Relaxed structures: amorphous Nb0.8Sc0.2O2.3 on 4H-SiC

The learned potential PET-MAD made the insulator by melting and quenching. DFT then relaxed each cell, the stacks only partly.

A periodic stack with two interfaces, and hydrogen caps where the channel is cut (C120H24Nb24O81Sc6Si120), relaxed in r2SCAN:
375
Lattice="9.2284 5.328 0 -9.2284 5.328 0 0 0 52.3259" pbc="T T T"
Si -0.01 0.011 0.036
Si -4.598 2.673 0.012
Si -1.532 2.664 0.022
Si 4.602 2.672 0.003
Si -3.05 5.321 0.02
Si 0 5.349 0.013
Si 3.103 5.325 0.006
Si 1.553 2.656 0.052
C -3.07 1.784 0.64
C 0.004 1.785 0.635
C -4.595 4.445 0.622
C -1.521 4.436 0.641
C 4.632 4.443 0.64
C -7.691 4.455 0.608
C 1.544 4.451 0.607
C -6.143 7.088 0.641
C -3.071 7.106 0.589
C 0.032 7.128 0.608
C 3.086 7.111 0.598
C -1.544 9.763 0.608
Si -3.078 1.777 2.519
Si 0.001 1.778 2.525
Si -7.692 4.441 2.505
Si -4.609 4.441 2.513
Si -1.535 4.436 2.522
Si 1.539 4.444 2.51
Si 4.62 4.441 2.516
Si -6.15 7.097 2.518
Si -3.077 7.104 2.503
Si 0.01 7.111 2.503
Si 3.077 7.104 2.502
Si -1.542 9.763 2.509
C -1.538 0.888 3.142
C 1.538 0.888 3.142
C -6.152 3.552 3.142
C -3.076 3.552 3.142
C 0 3.552 3.142
C 3.076 3.552 3.142
C 6.152 3.552 3.142
C -4.614 6.216 3.142
C -1.538 6.216 3.142
C 1.538 6.216 3.142
C 4.614 6.216 3.142
C 0 8.88 3.142
Si -1.538 0.888 5.036
Si 1.538 0.888 5.036
Si -6.152 3.552 5.036
Si -3.076 3.552 5.036
Si 0 3.552 5.036
Si 3.076 3.552 5.036
Si 6.152 3.552 5.036
Si -4.614 6.216 5.036
Si -1.538 6.216 5.036
Si 1.538 6.216 5.036
Si 4.614 6.216 5.036
Si 0 8.88 5.036
C -3.076 1.776 5.666
C 0 1.776 5.666
C 3.076 1.776 5.666
C -7.69 4.44 5.666
C -4.614 4.44 5.666
C -1.538 4.44 5.666
C 1.538 4.44 5.666
C 4.614 4.44 5.666
C 7.69 4.44 5.666
C -3.076 7.104 5.666
C 0 7.104 5.666
C 3.076 7.104 5.666
Si -3.076 1.776 7.554
Si 0 1.776 7.554
Si 3.076 1.776 7.554
Si -7.69 4.44 7.554
Si -4.614 4.44 7.554
Si -1.538 4.44 7.554
Si 1.538 4.44 7.554
Si 4.614 4.44 7.554
Si 7.69 4.44 7.554
Si -3.076 7.104 7.554
Si 0 7.104 7.554
Si 3.076 7.104 7.554
C 0 0 8.178
C -4.614 2.664 8.178
C -1.538 2.664 8.178
C 1.538 2.664 8.178
C 4.614 2.664 8.178
C -6.152 5.328 8.178
C -3.076 5.328 8.178
C 0 5.328 8.178
C 3.076 5.328 8.178
C 6.152 5.328 8.178
C -1.538 7.992 8.178
C 1.538 7.992 8.178
Si 0 0 10.071
Si -4.614 2.664 10.071
Si -1.538 2.664 10.071
Si 1.538 2.664 10.071
Si 4.614 2.664 10.071
Si -6.152 5.328 10.071
Si -3.076 5.328 10.071
Si 0 5.328 10.071
Si 3.076 5.328 10.071
Si 6.152 5.328 10.071
Si -1.538 7.992 10.071
Si 1.538 7.992 10.071
C -3.076 1.776 10.702
C 0 1.776 10.702
C 3.076 1.776 10.702
C -7.69 4.44 10.702
C -4.614 4.44 10.702
C -1.538 4.44 10.702
C 1.538 4.44 10.702
C 4.614 4.44 10.702
C 7.69 4.44 10.702
C -3.076 7.104 10.702
C 0 7.104 10.702
C 3.076 7.104 10.702
H -3.076 1.776 11.772
H 0 1.776 11.772
H 3.076 1.776 11.772
H -7.69 4.44 11.772
H -4.614 4.44 11.772
H -1.538 4.44 11.772
H 1.538 4.44 11.772
H 4.614 4.44 11.772
H 7.69 4.44 11.772
H -3.076 7.104 11.772
H 0 7.104 11.772
H 3.076 7.104 11.772
H -3.076 1.776 15.632
H 0 1.776 15.632
H 3.076 1.776 15.632
H -7.69 4.44 15.632
H -4.614 4.44 15.632
H -1.538 4.44 15.632
H 1.538 4.44 15.632
H 4.614 4.44 15.632
H 7.69 4.44 15.632
H -3.076 7.104 15.632
H 0 7.104 15.632
H 3.076 7.104 15.632
C -3.076 1.776 16.702
C 0 1.776 16.702
C 3.076 1.776 16.702
C -7.69 4.44 16.702
C -4.614 4.44 16.702
C -1.538 4.44 16.702
C 1.538 4.44 16.702
C 4.614 4.44 16.702
C 7.69 4.44 16.702
C -3.076 7.104 16.702
C 0 7.104 16.702
C 3.076 7.104 16.702
Si 0 0 17.333
Si -4.614 2.664 17.333
Si -1.538 2.664 17.333
Si 1.538 2.664 17.333
Si 4.614 2.664 17.333
Si -6.152 5.328 17.333
Si -3.076 5.328 17.333
Si 0 5.328 17.333
Si 3.076 5.328 17.333
Si 6.152 5.328 17.333
Si -1.538 7.992 17.333
Si 1.538 7.992 17.333
C 0 0 19.227
C -4.614 2.664 19.227
C -1.538 2.664 19.227
C 1.538 2.664 19.227
C 4.614 2.664 19.227
C -6.152 5.328 19.227
C -3.076 5.328 19.227
C 0 5.328 19.227
C 3.076 5.328 19.227
C 6.152 5.328 19.227
C -1.538 7.992 19.227
C 1.538 7.992 19.227
Si -3.076 1.776 19.85
Si 0 1.776 19.85
Si 3.076 1.776 19.85
Si -7.69 4.44 19.85
Si -4.614 4.44 19.85
Si -1.538 4.44 19.85
Si 1.538 4.44 19.85
Si 4.614 4.44 19.85
Si 7.69 4.44 19.85
Si -3.076 7.104 19.85
Si 0 7.104 19.85
Si 3.076 7.104 19.85
C -3.076 1.776 21.738
C 0 1.776 21.738
C 3.076 1.776 21.738
C -7.69 4.44 21.738
C -4.614 4.44 21.738
C -1.538 4.44 21.738
C 1.538 4.44 21.738
C 4.614 4.44 21.738
C 7.69 4.44 21.738
C -3.076 7.104 21.738
C 0 7.104 21.738
C 3.076 7.104 21.738
Si -1.538 0.888 22.369
Si 1.538 0.888 22.369
Si -6.152 3.552 22.369
Si -3.076 3.552 22.369
Si 0 3.552 22.369
Si 3.076 3.552 22.369
Si 6.152 3.552 22.369
Si -4.614 6.216 22.369
Si -1.538 6.216 22.369
Si 1.538 6.216 22.369
Si 4.614 6.216 22.369
Si 0 8.88 22.369
C -1.538 0.888 24.262
C 1.538 0.888 24.262
C -6.152 3.552 24.262
C -3.076 3.552 24.262
C 0 3.552 24.262
C 3.076 3.552 24.262
C 6.152 3.552 24.262
C -4.614 6.216 24.262
C -1.538 6.216 24.262
C 1.538 6.216 24.262
C 4.614 6.216 24.262
C 0 8.88 24.262
Si -0.004 1.776 24.886
Si -4.614 4.437 24.899
Si -1.548 4.433 24.926
Si 1.536 4.437 24.889
Si 4.619 4.439 24.88
Si 7.696 4.442 24.883
Si -6.144 7.101 24.895
Si -3.079 7.105 24.891
Si 0.003 7.102 24.876
Si 3.069 7.103 24.905
Si 6.146 7.102 24.902
Si 1.531 9.762 24.892
C -0.008 7.092 26.739
C -0.011 1.775 26.768
C -4.622 4.43 26.781
C 1.53 4.424 26.784
C 4.623 4.438 26.757
C -6.134 7.091 26.805
C -3.079 7.116 26.769
C 3.048 7.092 26.802
C 6.127 7.086 26.8
C -1.524 9.771 26.767
C 1.516 9.754 26.779
C -1.573 4.418 26.865
Si -1.527 7.983 27.334
Si -0.002 0.01 27.413
Si -1.566 2.608 27.443
Si 1.536 2.635 27.355
Si 4.638 2.687 27.428
Si -6.164 5.291 27.359
Si -0.026 5.34 27.397
Si 3.088 5.308 27.369
Si 6.165 5.3 27.378
Si 1.492 7.974 27.439
Si 4.586 7.986 27.443
Si -3.121 5.358 27.466
O 1.564 2.586 29.023
O 3.139 5.137 29.02
O -6.295 5.224 29.023
O 6.234 5.185 29.038
O 0.056 5.409 29.014
O -1.416 8.001 28.962
O 0.019 0.149 29.064
O -1.618 2.277 29.083
O 4.7 2.844 29.08
O -3.292 5.558 29.055
O 1.412 8.016 29.088
O 4.461 8.016 29.052
Sc 1.377 4.396 29.96
Sc 2.97 8.629 30.209
Nb -7.44 6.212 30.345
Nb -1.554 0.903 30.432
Nb 4.699 4.566 30.386
Sc -3.927 6.557 30.588
Nb -0.669 7.896 30.682
O 0.217 1.587 31.193
O 5.758 6.048 31.185
O -6.015 6.915 31.156
O -1.11 9.719 31.172
O -2.005 6.92 31.337
O -7.482 4.618 31.438
O 5.266 3.313 31.454
O -4.217 4.365 31.461
O 2.95 4.812 31.487
O 0.287 4.348 31.64
O 3.589 7.404 31.643
O 0.751 6.986 31.681
O -1.916 2.342 31.87
Nb -3.926 2.666 32.045
Nb 1.681 5.576 32.727
Nb -0.206 3.018 33.047
Sc -7.943 5.009 33.438
O 0.422 1.426 33.774
O 1.271 4.08 33.816
O -4.191 2.544 33.906
O 2.163 6.659 34.139
O -1.466 3.79 34.154
O -6.114 4.84 34.206
O 0.445 8.964 34.614
O -0.297 6.174 35.063
Nb -5.154 3.602 35.153
Nb 0.938 7.504 35.589
Nb -1.738 4.97 35.816
O -3.699 4.36 35.962
O 2.82 8.074 36.216
O -2.376 6.561 36.754
O -0.924 4.143 37.057
O 0.238 7.6 37.342
Nb -1.523 7.347 38.243
O -2.253 8.871 38.456
O -1.896 6.303 39.803
Sc -2.547 5.638 41.492
O -1.007 9.197 41.712
O -4.024 4.353 42.285
O -1.088 5.033 42.774
O -2.712 7.059 42.881
O 5.603 4.44 43.237
Nb -1.834 8.871 43.161
Nb -4.024 3.755 44.006
O -3.078 2.158 44.102
Nb -1.484 5.981 44.275
O 7.683 5.138 44.431
O 3.816 6.045 44.409
O -0.746 7.696 44.366
Nb 5.913 5.562 44.684
O -3.182 5.142 44.881
O -5.558 3.34 45.092
O -7.399 5.988 45.646
O -0.672 5.198 45.773
O 5.885 3.801 45.909
Nb 3.507 6.932 45.939
O 1.936 5.895 46.327
O 5.167 6.316 46.489
O 0.932 3.125 46.639
Nb 1.514 1.302 47.186
Nb 0.628 4.895 47.158
Nb 5.994 3.554 47.71
O -0.247 1.335 48.163
O 3.03 2.082 48.155
O -7.406 4.802 48.202
O 0.021 6.646 48.207
O -2.756 7.19 48.269
O 3.275 7.492 48.269
O 7.343 4.619 48.365
O 4.478 4.381 48.506
O -1.552 4.558 48.462
O -4.529 4.341 48.59
O -2.969 1.921 48.695
O 1.678 4.477 48.726
Nb -2.992 3.738 49.332
Nb -6.397 3.793 49.308
Sc 4.478 6.278 49.398
Nb -1.258 6.403 49.434
Nb -1.41 0.836 49.461
Nb 2.959 3.352 49.541
O 1.716 8.172 50.624
O -0.192 0.13 50.723
O -1.593 2.599 50.685
O -4.586 2.701 50.67
O 1.653 2.667 50.74
O 4.423 2.734 50.708
O -6.114 5.173 50.684
O -2.91 5.234 50.688
O 3.221 5.263 50.694
O -0.151 5.474 50.717
O 6.158 5.482 50.673
O -1.472 7.872 50.67
Si -6.137 5.32 52.308
Si 6.15 5.342 52.317
Si -1.52 7.988 52.314
Si 1.569 8.023 52.265

A periodic stack with two interfaces, and hydrogen caps where the channel is cut (C120H24Nb24O81Sc6Si120), relaxed in r2SCAN:
375
Lattice="9.2284 5.328 0 -9.2284 5.328 0 0 0 48.7935" pbc="T T T"
Si 3.061 5.319 0.008
Si -1.532 8 0.012
Si 1.559 7.974 0.024
Si -4.597 2.657 0.057
Si -3.073 5.311 0.056
Si -4.623 7.972 0.074
C -0.005 1.759 0.578
C -7.686 4.44 0.569
C -4.624 4.438 0.642
C -1.514 4.442 0.61
C 1.537 4.423 0.621
C 4.592 4.43 0.635
C 7.656 4.446 0.596
C -3.061 7.093 0.623
C 0.002 7.112 0.636
C 3.095 7.096 0.642
C 6.164 7.081 0.61
C 3.067 1.772 0.673
Si -0.002 1.771 2.495
Si 3.071 1.775 2.532
Si -7.689 4.441 2.494
Si -4.62 4.44 2.525
Si -1.529 4.439 2.511
Si 1.539 4.433 2.51
Si 4.609 4.441 2.517
Si 7.681 4.445 2.499
Si -3.07 7.101 2.521
Si -0.001 7.104 2.517
Si 3.081 7.102 2.524
Si 6.158 7.093 2.508
C -1.538 0.888 3.142
C 1.538 0.888 3.142
C -6.152 3.552 3.142
C -3.076 3.552 3.142
C 0 3.552 3.142
C 3.076 3.552 3.142
C 6.152 3.552 3.142
C -4.614 6.216 3.142
C -1.538 6.216 3.142
C 1.538 6.216 3.142
C 4.614 6.216 3.142
C 0 8.88 3.142
Si -1.538 0.888 5.036
Si 1.538 0.888 5.036
Si -6.152 3.552 5.036
Si -3.076 3.552 5.036
Si 0 3.552 5.036
Si 3.076 3.552 5.036
Si 6.152 3.552 5.036
Si -4.614 6.216 5.036
Si -1.538 6.216 5.036
Si 1.538 6.216 5.036
Si 4.614 6.216 5.036
Si 0 8.88 5.036
C -3.076 1.776 5.666
C 0 1.776 5.666
C 3.076 1.776 5.666
C -7.69 4.44 5.666
C -4.614 4.44 5.666
C -1.538 4.44 5.666
C 1.538 4.44 5.666
C 4.614 4.44 5.666
C 7.69 4.44 5.666
C -3.076 7.104 5.666
C 0 7.104 5.666
C 3.076 7.104 5.666
Si -3.076 1.776 7.554
Si 0 1.776 7.554
Si 3.076 1.776 7.554
Si -7.69 4.44 7.554
Si -4.614 4.44 7.554
Si -1.538 4.44 7.554
Si 1.538 4.44 7.554
Si 4.614 4.44 7.554
Si 7.69 4.44 7.554
Si -3.076 7.104 7.554
Si 0 7.104 7.554
Si 3.076 7.104 7.554
C 0 0 8.178
C -4.614 2.664 8.178
C -1.538 2.664 8.178
C 1.538 2.664 8.178
C 4.614 2.664 8.178
C -6.152 5.328 8.178
C -3.076 5.328 8.178
C 0 5.328 8.178
C 3.076 5.328 8.178
C 6.152 5.328 8.178
C -1.538 7.992 8.178
C 1.538 7.992 8.178
Si 0 0 10.071
Si -4.614 2.664 10.071
Si -1.538 2.664 10.071
Si 1.538 2.664 10.071
Si 4.614 2.664 10.071
Si -6.152 5.328 10.071
Si -3.076 5.328 10.071
Si 0 5.328 10.071
Si 3.076 5.328 10.071
Si 6.152 5.328 10.071
Si -1.538 7.992 10.071
Si 1.538 7.992 10.071
C -3.076 1.776 10.702
C 0 1.776 10.702
C 3.076 1.776 10.702
C -7.69 4.44 10.702
C -4.614 4.44 10.702
C -1.538 4.44 10.702
C 1.538 4.44 10.702
C 4.614 4.44 10.702
C 7.69 4.44 10.702
C -3.076 7.104 10.702
C 0 7.104 10.702
C 3.076 7.104 10.702
H -3.076 1.776 11.772
H 0 1.776 11.772
H 3.076 1.776 11.772
H -7.69 4.44 11.772
H -4.614 4.44 11.772
H -1.538 4.44 11.772
H 1.538 4.44 11.772
H 4.614 4.44 11.772
H 7.69 4.44 11.772
H -3.076 7.104 11.772
H 0 7.104 11.772
H 3.076 7.104 11.772
H -3.076 1.776 15.632
H 0 1.776 15.632
H 3.076 1.776 15.632
H -7.69 4.44 15.632
H -4.614 4.44 15.632
H -1.538 4.44 15.632
H 1.538 4.44 15.632
H 4.614 4.44 15.632
H 7.69 4.44 15.632
H -3.076 7.104 15.632
H 0 7.104 15.632
H 3.076 7.104 15.632
C -3.076 1.776 16.702
C 0 1.776 16.702
C 3.076 1.776 16.702
C -7.69 4.44 16.702
C -4.614 4.44 16.702
C -1.538 4.44 16.702
C 1.538 4.44 16.702
C 4.614 4.44 16.702
C 7.69 4.44 16.702
C -3.076 7.104 16.702
C 0 7.104 16.702
C 3.076 7.104 16.702
Si 0 0 17.333
Si -4.614 2.664 17.333
Si -1.538 2.664 17.333
Si 1.538 2.664 17.333
Si 4.614 2.664 17.333
Si -6.152 5.328 17.333
Si -3.076 5.328 17.333
Si 0 5.328 17.333
Si 3.076 5.328 17.333
Si 6.152 5.328 17.333
Si -1.538 7.992 17.333
Si 1.538 7.992 17.333
C 0 0 19.227
C -4.614 2.664 19.227
C -1.538 2.664 19.227
C 1.538 2.664 19.227
C 4.614 2.664 19.227
C -6.152 5.328 19.227
C -3.076 5.328 19.227
C 0 5.328 19.227
C 3.076 5.328 19.227
C 6.152 5.328 19.227
C -1.538 7.992 19.227
C 1.538 7.992 19.227
Si -3.076 1.776 19.85
Si 0 1.776 19.85
Si 3.076 1.776 19.85
Si -7.69 4.44 19.85
Si -4.614 4.44 19.85
Si -1.538 4.44 19.85
Si 1.538 4.44 19.85
Si 4.614 4.44 19.85
Si 7.69 4.44 19.85
Si -3.076 7.104 19.85
Si 0 7.104 19.85
Si 3.076 7.104 19.85
C -3.076 1.776 21.738
C 0 1.776 21.738
C 3.076 1.776 21.738
C -7.69 4.44 21.738
C -4.614 4.44 21.738
C -1.538 4.44 21.738
C 1.538 4.44 21.738
C 4.614 4.44 21.738
C 7.69 4.44 21.738
C -3.076 7.104 21.738
C 0 7.104 21.738
C 3.076 7.104 21.738
Si -1.538 0.888 22.369
Si 1.538 0.888 22.369
Si -6.152 3.552 22.369
Si -3.076 3.552 22.369
Si 0 3.552 22.369
Si 3.076 3.552 22.369
Si 6.152 3.552 22.369
Si -4.614 6.216 22.369
Si -1.538 6.216 22.369
Si 1.538 6.216 22.369
Si 4.614 6.216 22.369
Si 0 8.88 22.369
C -1.538 0.888 24.262
C 1.538 0.888 24.262
C -6.152 3.552 24.262
C -3.076 3.552 24.262
C 0 3.552 24.262
C 3.076 3.552 24.262
C 6.152 3.552 24.262
C -4.614 6.216 24.262
C -1.538 6.216 24.262
C 1.538 6.216 24.262
C 4.614 6.216 24.262
C 0 8.88 24.262
Si 0.004 1.774 24.92
Si 3.075 1.79 24.872
Si -4.61 4.435 24.861
Si -1.54 4.436 24.902
Si 1.537 4.44 24.9
Si 4.612 4.438 24.899
Si -3.074 7.107 24.882
Si 0.005 7.105 24.9
Si 3.071 7.099 24.895
Si 6.146 7.102 24.908
Si -1.536 9.765 24.901
Si 1.532 9.77 24.888
C 3.075 1.812 26.74
C -4.618 4.437 26.72
C 0.005 1.77 26.829
C -1.554 4.437 26.797
C 1.534 4.446 26.77
C 4.609 4.437 26.8
C -7.695 4.453 26.785
C -3.072 7.112 26.766
C 0.015 7.112 26.799
C 3.066 7.096 26.78
C 6.128 7.1 26.821
C -1.536 9.759 26.801
Si -6.139 5.364 27.258
Si -1.547 2.659 27.435
Si -3.112 5.332 27.368
Si 0.009 5.316 27.409
Si 3.058 5.326 27.447
Si 6.142 5.311 27.4
Si -4.612 7.985 27.377
Si -1.528 7.971 27.405
Si 1.562 8.005 27.405
Si 4.573 8.011 27.398
Si 1.543 2.691 27.455
Si 0 10.649 27.464
O -6.01 5.499 28.871
O -4.853 2.807 29.018
O -0.058 5.327 29.029
O -3.218 5.449 29.004
O -1.591 2.541 29.058
O 1.65 2.771 29.065
O 6.212 5.197 29.079
O 3.067 5.286 29.063
O -1.508 7.89 29.094
O -4.557 7.956 29.072
O 1.596 8.124 29.068
O -0.105 10.527 29.13
Sc -1.582 5.722 30.112
Sc -1.57 0.979 30.185
Sc 0.047 8.68 30.341
Nb 5.982 3.61 30.428
Sc 2.629 3.884 30.363
Nb -5.099 6.114 30.384
Nb 3.195 8.484 30.517
O -6.774 4.749 31.042
O -4.406 4.474 31.184
O -3.228 7.053 31.236
O -1.657 9.653 31.179
O 3.223 2 31.306
O 4.629 4.311 31.287
O -0.681 6.948 31.607
O 1.584 7.767 31.568
O 1.485 4.945 31.791
O 4.277 7.52 31.753
O -2.197 1.999 31.858
O -1.976 4.686 31.911
Nb -3.423 3.208 32.414
Nb 1.023 6.36 32.762
Nb -2.191 6.344 32.959
O -3.479 5.019 33.772
O -0.593 6.283 33.942
O 2.38 7.158 34.007
O -3.978 2.564 34.141
O -3.352 7.393 34.095
O 1.483 4.563 34.462
O 3.133 2.001 35.004
Nb -4.565 6.169 35.015
Nb 3.639 7.921 35.13
O -5.568 4.513 35.229
Nb 2.087 3.473 35.691
O 4.449 6.621 36.291
O -3.897 6.348 36.727
O 3.113 4.492 36.831
O 2.359 7.827 36.797
O 0.715 3.082 36.992
Nb 3.067 6.362 37.609
O 1.293 5.726 38.349
Nb -4.409 6.298 38.647
Nb 0.66 4.019 38.689
O -5.622 5.101 38.755
O 4.028 6.637 39.181
O 4.185 2.539 39.435
O -0.99 4.013 39.59
O -3.015 5.781 39.802
O 1.771 3.348 39.868
O -3.581 2.976 40.382
Nb -2.434 4.267 40.856
Nb 4.604 6.542 41.036
Nb 3.453 2.888 41.26
O 3.786 4.921 41.264
O -6.616 6.467 41.396
O 6.267 6.116 41.803
O 3.671 7.683 42.211
O -4.243 7.808 42.154
O -0.247 0.756 42.267
O -1.71 3.058 42.275
O -4.045 4.902 42.299
O -1.517 5.538 42.357
O 2.076 3.133 42.662
Nb 1.434 1.35 42.921
Nb -5.407 4.003 43.163
O -7.04 4.777 43.24
Nb -1.829 1.258 43.321
Sc -3.136 6.665 43.397
Nb -0.987 4.326 43.78
O -0.083 2.501 44.036
O 5.726 5.754 44.32
O 0.483 5.193 44.535
O -2.264 8.237 44.451
O -4.74 6.345 44.625
O -2.298 2.683 44.661
O 8.294 5.438 44.723
O -2.342 5.131 44.798
O 1.821 1.307 44.897
O -4.773 3.654 44.864
O 3.029 6.395 44.948
O 0.406 7.899 45.014
O 3.82 3.623 45.101
Nb -1.021 8.956 45.538
Nb 4.474 5.244 45.589
Nb 1.382 6.394 45.896
Nb -5.793 7.061 45.92
Sc 0.052 1.646 45.988
Nb -3.237 3.651 46.049
O 1.578 2.517 47.132
O -1.578 2.725 47.103
O 5.838 5.227 47.077
O -6.026 5.551 47.142
O -0.114 10.576 47.099
O -4.396 2.678 47.2
O -3.095 5.134 47.211
O 2.988 5.391 47.158
O 0.201 5.458 47.151
O 1.629 7.802 47.199
O -1.488 8.093 47.161
O -4.658 7.879 47.252
Si 6.09 5.303 48.724
Si -0.025 10.62 48.745
Si 1.552 2.646 48.779
Si -1.54 2.666 48.781
Si 0.033 5.345 48.782
Si -6.137 5.356 48.777
